Relaxed point defects in Y4C7 (P21/c)

Each is one defect in a periodic cell, named by the atoms that it adds and removes. Nearby atoms may have rearranged, and its site needn't be the most stable one. Unless it was free, the lattice is the bulk crystal's, which may come from another functional.

One interstitial N atom (C70NY40, charge -1), loosely relaxed in r2SCAN:
111
Lattice="-9.0584 0 6.2596 -9.5025 0 -6.2638 0 -13.7101 0" pbc="T T T"
Y -9.555 -11.481 -5.288
Y -8.525 -7.617 -4.775
Y -7.566 -0.754 -4.652
Y -11.284 -0.766 -4.641
Y -10.255 -4.631 -4.163
Y -6.554 -4.625 -4.137
C -12.178 -9.824 -3.643
C -8.451 -9.828 -3.638
C -11.24 -12.281 -3.475
C -7.523 -12.288 -3.464
C -11.661 -11.023 -3.458
C -7.941 -11.028 -3.447
C -10.294 -6.862 -3.157
C -6.615 -6.856 -3.127
C -13.927 -6.839 -3.129
C -12.694 -2.681 -2.859
C -8.986 -2.692 -2.852
C -5.268 -2.7 -2.841
C -13.11 -1.42 -2.841
C -9.401 -1.431 -2.831
C -5.685 -1.441 -2.822
C -12.181 -3.882 -2.677
C -8.478 -3.893 -2.659
C -4.754 -3.901 -2.654
Y -10.376 -9.097 -2.17
Y -14.086 -9.069 -2.135
Y -6.678 -9.091 -2.137
Y -13.059 -12.952 -1.646
Y -9.353 -12.964 -1.648
Y -5.648 -12.954 -1.647
Y -12.119 -6.106 -1.556
Y -8.406 -6.108 -1.535
Y -4.672 -6.111 -1.521
Y -15.706 -6.013 -1.384
Y -11.067 -2.258 -1.012
Y -14.798 -2.207 -1.041
Y -7.376 -2.238 -1.014
Y -3.648 -2.235 -1.015
C -12.985 -10.779 -0.5
C -9.29 -10.768 -0.494
C -5.57 -10.758 -0.494
C -1.856 -10.758 -0.494
C -16.728 -10.747 -0.524
C -12.107 -8.303 -0.402
C -8.376 -8.3 -0.403
C -0.926 -8.295 -0.368
C -16.185 -9.554 -0.311
C -12.483 -9.574 -0.337
C -8.776 -9.563 -0.341
C -5.063 -9.556 -0.304
C -1.338 -9.559 -0.332
C -15.715 -8.317 -0.265
C -4.653 -8.293 -0.313
C -14.842 -13.709 -0.018
C -11.143 -0.008 -0.023
C -7.422 -0.008 -0.014
C -3.711 -0.007 -0.019
C -10.259 -5.403 0.243
C -6.508 -5.434 0.334
C -2.762 -5.425 0.282
C -17.213 -4.152 0.311
C -9.793 -4.164 0.283
C -6.093 -4.169 0.296
C -2.357 -4.161 0.269
C -13.503 -4.144 0.296
C -17.609 -5.415 0.387
C -13.87 -5.416 0.37
C -9.262 -2.966 0.486
C -5.572 -2.972 0.453
C -1.853 -2.957 0.457
C -16.697 -2.946 0.454
C -13.004 -2.937 0.457
Y -14.925 -11.461 0.97
Y -11.192 -11.516 0.996
Y -7.496 -11.492 0.985
Y -3.775 -11.487 0.978
Y -10.307 -7.712 1.343
Y -13.887 -7.613 1.511
Y -6.471 -7.609 1.49
Y -2.754 -7.617 1.486
Y -12.932 -0.763 1.603
Y -9.197 -0.79 1.629
Y -5.494 -0.764 1.62
Y -8.198 -4.7 2.105
Y -11.908 -4.642 2.096
Y -4.462 -4.639 2.109
C -13.805 -9.835 2.635
C -6.401 -9.782 2.623
N -8.686 -7.037 2.599
C -10.119 -9.849 2.656
C -12.873 -12.296 2.804
C -9.171 -12.305 2.781
C -5.463 -12.243 2.788
C -13.292 -11.036 2.818
C -9.58 -11.036 2.834
C -5.881 -10.983 2.808
C -12.015 -6.885 3.091
C -10.601 -2.747 3.411
C -6.903 -2.67 3.383
C -11.016 -1.485 3.437
C -7.319 -1.401 3.44
C -7.817 -6.706 3.559
C -10.085 -3.95 3.593
C -6.351 -3.85 3.561
Y -12.022 -9.091 4.12
Y -8.269 -9.044 4.142
Y -10.992 -12.956 4.601
Y -7.283 -12.924 4.601
Y -10.017 -6.12 4.747
Y -8.981 -2.237 5.229
C -9.066 -0.009 6.243

One interstitial N atom (C70NY40, charge +1, atomic moments summing to 1.2 μB), loosely relaxed in r2SCAN:
111
Lattice="-9.0584 0 6.2596 -9.5025 0 -6.2638 0 -13.7101 0" pbc="T T T"
Y -9.559 -11.481 -5.275
Y -8.535 -7.608 -4.779
Y -11.284 -0.76 -4.643
Y -7.57 -0.746 -4.646
Y -10.258 -4.618 -4.159
Y -6.55 -4.608 -4.127
C -12.181 -9.812 -3.648
C -8.452 -9.813 -3.645
C -11.242 -12.27 -3.471
C -7.523 -12.273 -3.463
C -11.665 -11.012 -3.459
C -7.941 -11.014 -3.452
C -10.316 -6.856 -3.167
C -14 -6.84 -3.145
C -6.606 -6.848 -3.138
C -12.7 -2.682 -2.86
C -8.989 -2.687 -2.853
C -5.264 -2.69 -2.846
C -13.116 -1.421 -2.844
C -9.404 -1.427 -2.84
C -5.684 -1.431 -2.833
C -12.188 -3.884 -2.675
C -8.48 -3.889 -2.659
C -4.751 -3.891 -2.655
Y -14.1 -9.079 -2.151
Y -10.379 -9.094 -2.176
Y -6.673 -9.087 -2.146
Y -9.351 -12.952 -1.658
Y -13.063 -12.942 -1.659
Y -5.644 -12.942 -1.657
Y -12.089 -6.093 -1.551
Y -8.397 -6.099 -1.534
Y -4.691 -6.091 -1.521
Y -15.654 -5.986 -1.354
Y -14.785 -2.204 -1.031
Y -11.071 -2.243 -1.03
Y -7.368 -2.223 -1.033
Y -3.654 -2.234 -1.018
C -12.993 -10.763 -0.506
C -16.715 -10.732 -0.517
C -9.293 -10.748 -0.504
C -5.565 -10.742 -0.501
C -1.832 -10.737 -0.508
C -12.111 -8.289 -0.402
C -8.357 -8.288 -0.372
C -0.92 -8.267 -0.375
C -12.49 -9.56 -0.342
C -16.176 -9.537 -0.308
C -8.774 -9.547 -0.338
C -5.054 -9.543 -0.313
C -1.327 -9.536 -0.334
C -15.722 -8.295 -0.28
C -4.636 -8.281 -0.319
C -14.853 -13.699 -0.034
C -11.134 -0.004 -0.018
C -7.424 0.001 -0.018
C -3.709 0.001 -0.023
C -10.261 -5.408 0.244
C -17.628 -5.414 0.338
C -6.513 -5.437 0.331
C -2.785 -5.421 0.279
C -17.214 -4.154 0.296
C -9.806 -4.166 0.27
C -6.102 -4.17 0.292
C -2.369 -4.158 0.27
C -13.497 -4.141 0.294
C -13.868 -5.414 0.365
C -16.694 -2.953 0.458
C -9.271 -2.969 0.475
C -5.594 -2.969 0.465
C -1.859 -2.958 0.458
C -12.996 -2.937 0.457
Y -14.917 -11.46 0.984
Y -11.202 -11.499 0.984
Y -7.495 -11.473 0.974
Y -3.774 -11.474 0.974
Y -10.337 -7.711 1.314
Y -6.41 -7.635 1.428
Y -13.901 -7.612 1.503
Y -2.739 -7.611 1.476
Y -12.927 -0.755 1.611
Y -9.209 -0.756 1.61
Y -5.502 -0.742 1.609
Y -11.897 -4.618 2.107
Y -8.169 -4.567 2.071
Y -4.464 -4.62 2.102
C -13.798 -9.817 2.629
C -10.11 -9.816 2.625
C -6.417 -9.776 2.627
N -8.65 -6.987 2.593
C -12.868 -12.28 2.799
C -9.161 -12.271 2.797
C -5.463 -12.232 2.789
C -13.286 -11.02 2.814
C -9.585 -11.012 2.812
C -5.893 -10.977 2.808
C -11.964 -6.865 3.101
C -10.59 -2.73 3.407
C -6.898 -2.684 3.405
C -11.017 -1.474 3.431
C -7.327 -1.426 3.419
C -7.84 -6.72 3.545
C -10.068 -3.933 3.584
C -6.362 -3.875 3.594
Y -12.022 -9.088 4.118
Y -8.304 -9.151 4.156
Y -10.985 -12.954 4.603
Y -7.274 -12.937 4.606
Y -10.084 -6.07 4.788
Y -8.989 -2.237 5.239
C -9.06 0 6.232

One interstitial N atom (C140NY80, charge +3), relaxed in r2SCAN:
221
Lattice="7.8684 0 12.525 5.3462 -13.7101 -6.2604 5.3462 13.7101 -6.2604" pbc="T T T"
C 8.976 1.438 -9.697
C 8.539 2.691 -9.685
C 10.796 -1.43 -9.085
C 8.032 -3.905 -8.908
Y 9.812 4.616 -8.385
Y 7.171 0.765 -7.87
Y 10.862 0.768 -7.891
Y 8.096 -6.107 -7.752
Y 8.092 7.625 -7.761
Y 9.129 -2.232 -7.258
C 7.199 2.974 -6.738
C 10.92 2.975 -6.737
C 7.721 -9.551 -6.555
C 8.153 -8.297 -6.562
C 7.72 4.172 -6.552
C 11.438 4.175 -6.55
C 8.147 5.427 -6.57
C 9.062 0.011 -6.262
C 12.777 0.004 -6.255
C 6.257 -5.426 -5.953
C 9.972 -5.419 -5.952
C 6.684 -4.171 -5.973
C 10.395 -4.161 -5.966
C 6.254 8.3 -5.96
C 6.688 9.553 -5.967
C 7.205 -2.972 -5.792
C 10.92 -2.964 -5.779
C 7.21 10.75 -5.782
Y 5.284 -11.457 -5.255
Y 5.276 2.233 -5.269
Y 12.709 2.241 -5.271
Y 8.996 2.25 -5.289
Y 6.316 -7.621 -4.761
Y 10.034 -7.625 -4.765
Y 6.31 6.111 -4.77
Y 10.028 6.104 -4.763
Y 7.231 -0.765 -4.661
Y 10.978 -0.751 -4.633
Y 14.701 -0.759 -4.643
Y 12.016 -4.635 -4.158
Y 4.594 -4.612 -4.137
Y 8.296 -4.631 -4.148
Y 4.597 9.094 -4.137
Y 8.309 9.112 -4.135
C 6.386 -9.821 -3.606
C 6.375 3.913 -3.612
C 10.072 3.884 -3.604
C 7.238 1.434 -3.528
C 6.872 2.71 -3.452
C 7.346 -12.272 -3.434
C 6.909 -11.019 -3.424
C 3.61 1.433 -3.439
C 11.046 1.439 -3.416
C 14.773 1.441 -3.431
C 3.187 2.692 -3.425
C 10.601 2.692 -3.421
C 14.329 2.697 -3.427
C 4.53 -6.853 -3.13
C 8.255 -6.849 -3.119
C 4.53 6.858 -3.131
C 8.247 6.86 -3.123
C 9.564 -2.673 -2.853
C 5.868 -2.686 -2.836
C 13.273 -2.654 -2.821
C 5.429 -1.434 -2.828
C 9.127 -1.426 -2.85
C 12.853 -1.391 -2.772
C 5.874 11.022 -2.838
C 2.674 -3.888 -2.655
C 6.392 -3.884 -2.657
C 10.095 -3.877 -2.666
C 6.389 9.823 -2.653
C 13.764 -3.86 -2.636
C 10.103 9.817 -2.644
Y 8.178 -9.103 -2.122
Y 4.462 4.621 -2.124
Y 11.891 4.616 -2.134
Y 8.154 4.659 -2.142
Y 8.965 0.881 -1.842
Y 5.413 0.769 -1.668
Y 13.065 0.821 -1.729
Y 1.781 0.761 -1.637
Y 16.677 0.763 -1.627
Y 6.446 -6.093 -1.506
Y 10.143 -6.123 -1.525
Y 6.446 7.621 -1.5
Y 10.167 7.625 -1.501
Y 11.26 -2.461 -1.073
Y 3.783 -2.252 -1.008
Y 7.507 -2.248 -1.009
Y 14.927 -2.232 -1.002
Y 7.486 11.474 -1.002
C 9.283 -10.741 -0.47
C 9.242 2.941 -0.521
C 12.936 2.928 -0.454
C 1.855 2.961 -0.48
C 5.571 2.955 -0.489
C 10.703 0.141 -0.409
C 9.804 -9.542 -0.291
C 6.523 -8.282 -0.298
C 10.231 -8.286 -0.31
C 9.774 4.137 -0.328
C 13.472 4.128 -0.284
C 6.089 4.156 -0.301
C 6.515 5.412 -0.307
C 10.247 5.37 -0.269
C 13.92 5.374 -0.309
C 3.736 -0.004 0.004
C 7.488 -0.014 0.013
C 14.8 0.016 -0.01
C 18.552 0.004 0
C 4.627 -5.411 0.31
C 8.35 -5.376 0.312
C 12.025 -5.373 0.271
C 5.06 -4.158 0.294
C 8.802 -4.131 0.291
C 12.508 -4.143 0.331
C 8.345 8.281 0.311
C 12.042 8.286 0.313
C 8.762 9.541 0.297
N 11.518 -0.154 0.433
C 5.584 -2.96 0.476
C 16.709 -2.954 0.489
C 9.343 -2.933 0.463
C 13.037 -2.946 0.52
C 9.273 10.743 0.486
Y 11.08 -11.471 1
Y 7.355 2.232 1.002
Y 14.782 2.249 1.008
Y 3.65 2.25 1.007
Y 11.021 2.445 1.087
Y 8.399 -7.603 1.5
Y 12.11 -7.622 1.505
Y 8.404 6.098 1.513
Y 12.132 6.124 1.527
Y 1.931 -0.757 1.632
Y 5.597 -0.763 1.633
Y 16.851 -0.765 1.66
Y 13.284 -0.857 1.807
Y 9.213 -0.831 1.751
Y 14.12 -4.65 2.15
Y 6.664 -4.617 2.129
Y 10.385 -4.621 2.138
Y 10.381 9.099 2.128
C 12.172 -9.817 2.649
C 8.509 3.861 2.639
C 8.455 -9.822 2.656
C 4.76 3.885 2.654
C 12.178 3.882 2.671
C 15.884 3.889 2.661
C 12.691 -11.016 2.837
C 5.706 1.429 2.821
C 9.421 1.392 2.785
C 13.137 1.429 2.837
C 5.279 2.685 2.835
C 9.001 2.655 2.828
C 12.711 2.68 2.855
C 6.608 -6.857 3.133
C 10.318 -6.855 3.132
C 14.027 -6.858 3.128
C 6.615 6.848 3.127
C 10.312 6.865 3.137
C 14.017 6.852 3.122
C 4.239 -2.694 3.428
C 7.94 -2.697 3.434
C 11.667 -2.691 3.421
C 15.397 -2.705 3.446
C 3.805 -1.441 3.43
C 7.496 -1.441 3.443
C 11.225 -1.438 3.419
C 11.651 11.027 3.427
C 11.224 12.283 3.439
C 15.011 -1.434 3.5
C 8.472 -3.888 3.608
C 12.195 -3.884 3.607
C 12.169 9.827 3.61
Y 10.264 -9.096 4.135
Y 13.967 -9.107 4.139
Y 6.547 4.612 4.136
Y 10.256 4.637 4.162
Y 13.979 4.639 4.151
Y 3.871 0.763 4.628
Y 7.572 0.76 4.649
Y 11.294 0.751 4.639
Y 8.528 -6.109 4.765
Y 12.246 -6.101 4.768
Y 8.522 7.615 4.753
Y 12.239 7.628 4.769
Y 5.846 -2.236 5.267
Y 9.564 -2.244 5.276
Y 13.274 -2.249 5.281
Y 13.284 11.46 5.256
C 11.352 -10.748 5.786
C 7.652 2.969 5.78
C 11.352 2.967 5.781
C 11.872 -9.549 5.97
C 12.302 -8.295 5.956
C 8.164 4.171 5.968
C 11.877 4.163 5.969
C 8.582 5.43 5.953
C 12.302 5.421 5.956
C 5.79 0.001 6.264
C 9.495 -0.003 6.259
C 13.208 -0.008 6.254
C 10.403 -5.426 6.561
C 7.122 -4.168 6.554
C 10.836 -4.173 6.554
C 10.413 8.301 6.571
C 10.842 9.556 6.564
C 7.643 -2.969 6.735
C 11.355 -2.973 6.74
Y 9.441 2.238 7.265
Y 10.483 -7.615 7.771
Y 10.481 6.094 7.765
Y 7.71 -0.76 7.896
Y 11.409 -0.766 7.89
Y 8.751 -4.603 8.385
C 10.54 3.891 8.917
C 7.78 1.441 9.094
C 10.021 -2.689 9.688
C 9.585 -1.437 9.695

One interstitial Fe atom (C70FeY40, charge -2), loosely relaxed in r2SCAN:
111
Lattice="-9.0584 0 6.2596 -9.5025 0 -6.2638 0 -13.7101 0" pbc="T T T"
Y -9.542 -11.494 -5.289
Y -8.563 -7.625 -4.745
Y -11.272 -0.757 -4.703
Y -7.593 -0.768 -4.699
Y -10.299 -4.645 -4.136
Y -6.591 -4.634 -4.135
C -12.179 -9.824 -3.605
C -8.476 -9.829 -3.601
C -11.212 -12.274 -3.461
C -7.506 -12.279 -3.475
C -11.648 -11.02 -3.439
C -7.941 -11.024 -3.442
C -10.344 -6.865 -3.104
C -6.638 -6.865 -3.117
C -12.73 -2.709 -2.869
C -8.973 -2.68 -2.873
C -9.352 -1.406 -2.89
C -5.31 -2.723 -2.834
C -13.1 -1.435 -2.848
C -5.69 -1.449 -2.837
C -12.232 -3.914 -2.664
C -8.53 -3.898 -2.63
C -4.835 -3.933 -2.618
Y -14.108 -9.084 -2.106
Y -10.403 -9.092 -2.105
Y -6.688 -9.096 -2.115
Y -13.047 -12.96 -1.656
Y -5.607 -12.964 -1.661
Y -9.318 -12.942 -1.66
Y -15.844 -6.094 -1.488
Y -8.428 -6.087 -1.451
Y -4.705 -6.126 -1.471
Y -12.122 -6.068 -1.444
Y -11.021 -2.222 -1.18
Y -3.601 -2.259 -1.097
Y -14.752 -2.299 -1.011
Y -7.362 -2.24 -1.009
C -16.673 -10.759 -0.497
C -12.95 -10.764 -0.491
C -9.255 -10.765 -0.486
C -5.533 -10.77 -0.506
C -1.833 -10.795 -0.501
C -16.179 -9.552 -0.292
C -8.759 -9.557 -0.294
C -5.049 -9.561 -0.289
C -1.333 -9.591 -0.285
C -12.471 -9.55 -0.29
C -15.78 -8.285 -0.294
C -12.09 -8.276 -0.31
C -8.357 -8.294 -0.307
C -4.65 -8.299 -0.276
C -0.912 -8.334 -0.261
C -7.355 -13.692 -0.062
C -14.846 -0.011 -0.064
C -18.541 -0.011 -0.012
C -11.118 -0.036 -0.026
C -3.679 -0.025 -0.026
C -6.55 -5.406 0.337
C -13.977 -5.326 0.28
C -17.249 -4.179 0.296
C -6.103 -4.155 0.3
C -2.399 -4.164 0.314
C -17.653 -5.443 0.374
C -10.226 -5.416 0.373
C -2.815 -5.425 0.357
C -13.434 -4.106 0.352
C -9.987 -4.079 0.403
C -16.722 -2.979 0.438
C -5.551 -2.967 0.455
C -1.876 -2.965 0.478
C -12.831 -2.938 0.547
C -9.34 -2.891 0.484
Y -14.894 -11.48 0.981
Y -11.162 -11.499 0.995
Y -7.434 -11.474 0.978
Y -3.728 -11.509 0.963
Y -13.908 -7.625 1.531
Y -10.177 -7.597 1.527
Y -6.489 -7.606 1.541
Y -2.759 -7.62 1.531
Fe -11.073 -2.366 1.5
Y -5.443 -0.77 1.592
Y -9.07 -0.682 1.622
Y -13.034 -0.65 1.627
Y -8.281 -4.617 2.14
Y -4.516 -4.647 2.128
Y -11.932 -4.75 2.208
C -13.838 -9.791 2.641
C -10.105 -9.812 2.652
C -6.373 -9.825 2.655
C -5.418 -12.28 2.785
C -12.869 -12.234 2.792
C -9.109 -12.246 2.798
C -13.302 -10.981 2.816
C -9.555 -10.996 2.823
C -5.838 -11.02 2.82
C -8.255 -6.887 3.145
C -4.565 -6.869 3.138
C -11.998 -6.942 3.214
C -10.599 -2.862 3.222
C -6.894 -2.704 3.411
C -10.946 -1.482 3.353
C -7.278 -1.432 3.425
C -6.426 -3.921 3.613
C -10.111 -4.022 3.756
Y -12.035 -9.133 4.164
Y -8.311 -9.089 4.154
Y -10.924 -13.007 4.58
Y -7.241 -12.97 4.604
Y -10.04 -6.117 4.798
Y -9.027 -2.284 5.147

One interstitial Fe atom (C70FeY40, charge +1, atomic moments summing to 2.7 μB), loosely relaxed in r2SCAN:
111
Lattice="-9.0584 0 6.2596 -9.5025 0 -6.2638 0 -13.7101 0" pbc="T T T"
C -9.502 -13.687 -6.259
Y -9.566 -11.405 -5.392
Y -8.549 -7.593 -4.748
Y -7.526 -0.765 -4.653
Y -11.36 -0.737 -4.69
Y -10.256 -4.562 -4.119
Y -6.547 -4.598 -4.101
C -11.393 -12.249 -3.642
C -8.52 -9.85 -3.621
C -12.161 -9.745 -3.61
C -7.416 -12.248 -3.539
C -11.687 -10.957 -3.489
C -7.904 -11.008 -3.522
C -6.627 -6.854 -3.117
C -14.029 -6.826 -3.127
C -10.313 -6.825 -3.11
C -8.98 -2.654 -2.851
C -9.427 -1.403 -2.938
C -12.673 -2.667 -2.805
C -5.296 -2.678 -2.813
C -13.097 -1.409 -2.799
C -5.72 -1.419 -2.783
C -12.173 -3.87 -2.626
C -8.478 -3.855 -2.609
C -4.756 -3.871 -2.643
Y -9.469 -12.712 -2.34
Y -6.675 -9.099 -2.143
Y -14.072 -9.032 -2.106
Y -10.386 -9.013 -2.09
Y -13.081 -12.928 -1.648
Y -5.667 -12.927 -1.608
Y -15.807 -6.076 -1.487
Y -8.398 -6.089 -1.491
Y -4.679 -6.081 -1.495
Y -12.097 -6.039 -1.483
Y -14.749 -2.239 -1.01
Y -3.716 -2.223 -0.979
Y -11.011 -2.115 -1
Y -7.449 -2.142 -0.941
C -9.286 -10.95 -0.513
C -16.67 -10.726 -0.496
C -12.957 -10.724 -0.509
C -5.604 -10.733 -0.478
C -1.894 -10.708 -0.51
C -8.791 -9.728 -0.336
C -16.167 -9.523 -0.291
C -12.46 -9.52 -0.306
C -5.075 -9.537 -0.301
C -1.365 -9.515 -0.31
C -8.402 -8.447 -0.337
C -15.757 -8.263 -0.284
C -12.051 -8.258 -0.294
C -4.638 -8.284 -0.313
C -0.907 -8.271 -0.293
C -14.812 -13.703 0.002
C -3.755 -13.693 -0.003
C -11.152 -13.646 0.035
Fe -9.231 -13.195 -0.018
C -7.376 0.001 0.215
C -17.657 -5.41 0.32
C -13.925 -5.38 0.335
C -10.193 -5.425 0.344
C -6.5 -5.442 0.327
C -2.805 -5.416 0.308
C -17.209 -4.162 0.313
C -9.81 -4.155 0.327
C -6.124 -4.166 0.3
C -2.395 -4.156 0.299
C -13.481 -4.126 0.314
C -16.679 -2.968 0.497
C -9.304 -2.954 0.54
C -5.641 -2.953 0.493
C -12.945 -2.934 0.484
C -1.901 -2.95 0.492
Y -14.864 -11.457 0.964
Y -3.795 -11.441 0.999
Y -11.235 -11.391 1.055
Y -7.468 -11.379 1.134
Y -13.874 -7.585 1.514
Y -10.15 -7.625 1.518
Y -6.43 -7.614 1.52
Y -2.738 -7.574 1.515
Y -12.922 -0.734 1.653
Y -5.503 -0.743 1.678
Y -9.134 -0.98 2.037
Y -8.163 -4.667 2.118
Y -11.877 -4.588 2.143
Y -4.469 -4.583 2.129
C -13.793 -9.802 2.631
C -10.057 -9.835 2.645
C -6.34 -9.783 2.694
C -13.297 -11.006 2.845
C -12.88 -12.266 2.852
C -9.128 -12.297 2.929
C -5.438 -12.251 2.85
C -9.561 -11.044 2.883
C -5.822 -10.985 2.891
C -8.237 -6.863 3.135
C -11.941 -6.833 3.139
C -10.639 -2.687 3.5
C -6.896 -2.709 3.48
C -11.099 -1.438 3.518
C -10.063 -3.862 3.632
C -6.389 -3.909 3.622
C -7.27 -1.436 3.573
Y -12.021 -9.066 4.115
Y -8.297 -9.086 4.148
Y -11.03 -12.934 4.634
Y -7.246 -12.954 4.662
Y -10.015 -6.085 4.768
Y -9.004 -2.252 5.339

One interstitial Fe atom (C70FeY40, charge +3, atomic moments summing to 2.6 μB), loosely relaxed in r2SCAN:
111
Lattice="-9.0584 0 6.2596 -9.5025 0 -6.2638 0 -13.7101 0" pbc="T T T"
Y -9.563 -11.402 -5.397
Y -8.535 -7.603 -4.754
Y -7.515 -0.777 -4.674
Y -11.37 -0.746 -4.705
Y -10.265 -4.584 -4.134
Y -6.549 -4.607 -4.117
C -11.386 -12.261 -3.628
C -8.53 -9.88 -3.585
C -12.156 -9.756 -3.605
C -7.389 -12.261 -3.547
C -11.684 -10.969 -3.481
C -7.893 -11.028 -3.511
C -6.63 -6.859 -3.114
C -14.035 -6.817 -3.129
C -10.317 -6.839 -3.111
C -8.985 -2.66 -2.862
C -9.417 -1.403 -2.928
C -12.68 -2.66 -2.827
C -5.305 -2.678 -2.817
C -13.112 -1.405 -2.829
C -5.727 -1.416 -2.785
C -12.172 -3.859 -2.633
C -8.492 -3.857 -2.612
C -4.769 -3.871 -2.646
Y -9.426 -12.773 -2.394
Y -6.659 -9.096 -2.154
Y -14.055 -9.005 -2.083
Y -10.393 -9.015 -2.085
Y -13.111 -12.907 -1.69
Y -5.65 -12.918 -1.628
Y -15.811 -6.068 -1.471
Y -8.398 -6.1 -1.5
Y -4.683 -6.082 -1.488
Y -12.088 -6.04 -1.474
Y -14.743 -2.249 -1.02
Y -11.02 -2.169 -1.023
Y -7.446 -2.172 -0.961
Y -3.722 -2.225 -0.985
C -16.664 -10.726 -0.488
C -12.935 -10.746 -0.508
C -5.602 -10.739 -0.476
C -1.893 -10.71 -0.509
C -9.268 -11.004 -0.422
C -8.775 -9.763 -0.307
C -16.158 -9.525 -0.282
C -12.444 -9.537 -0.305
C -5.081 -9.537 -0.295
C -1.364 -9.517 -0.305
C -8.424 -8.486 -0.345
C -15.749 -8.263 -0.277
C -12.05 -8.27 -0.289
C -4.654 -8.283 -0.313
C -0.911 -8.271 -0.291
C -3.789 -13.697 -0.003
C -0.002 -13.694 0.002
Fe -9.326 -12.917 0.032
C -14.779 -0.002 -0.007
C -11.007 -13.677 0.058
C -7.572 -13.674 0.167
C -17.658 -5.416 0.326
C -13.923 -5.378 0.333
C -10.187 -5.43 0.336
C -6.504 -5.43 0.318
C -2.808 -5.413 0.307
C -17.212 -4.167 0.309
C -9.808 -4.161 0.315
C -6.131 -4.155 0.297
C -2.398 -4.154 0.29
C -13.475 -4.127 0.307
C -16.676 -2.975 0.486
C -9.311 -2.953 0.513
C -12.936 -2.934 0.474
C -5.656 -2.937 0.492
C -1.898 -2.95 0.481
Y -14.857 -11.468 0.952
Y -3.782 -11.44 0.989
Y -7.391 -11.354 1.171
Y -11.307 -11.328 1.166
Y -13.869 -7.583 1.509
Y -10.151 -7.612 1.536
Y -6.398 -7.595 1.545
Y -2.738 -7.578 1.509
Y -12.958 -0.773 1.68
Y -5.496 -0.747 1.678
Y -9.153 -0.989 2.009
Y -8.163 -4.658 2.111
Y -11.878 -4.587 2.137
Y -4.465 -4.578 2.119
C -13.771 -9.814 2.629
C -10.046 -9.823 2.661
C -6.308 -9.781 2.724
C -5.438 -12.257 2.845
C -12.899 -12.291 2.862
C -9.133 -12.29 2.925
C -13.31 -11.025 2.865
C -9.547 -11.033 2.896
C -5.789 -10.979 2.922
C -8.239 -6.852 3.124
C -11.941 -6.83 3.136
C -10.643 -2.677 3.485
C -6.896 -2.701 3.463
C -11.114 -1.431 3.49
C -7.279 -1.428 3.539
C -6.389 -3.899 3.615
C -10.058 -3.847 3.619
Y -12.016 -9.05 4.136
Y -8.289 -9.066 4.168
Y -11.031 -12.934 4.635
Y -7.258 -12.948 4.656
Y -10.016 -6.08 4.778
Y -9 -2.261 5.33
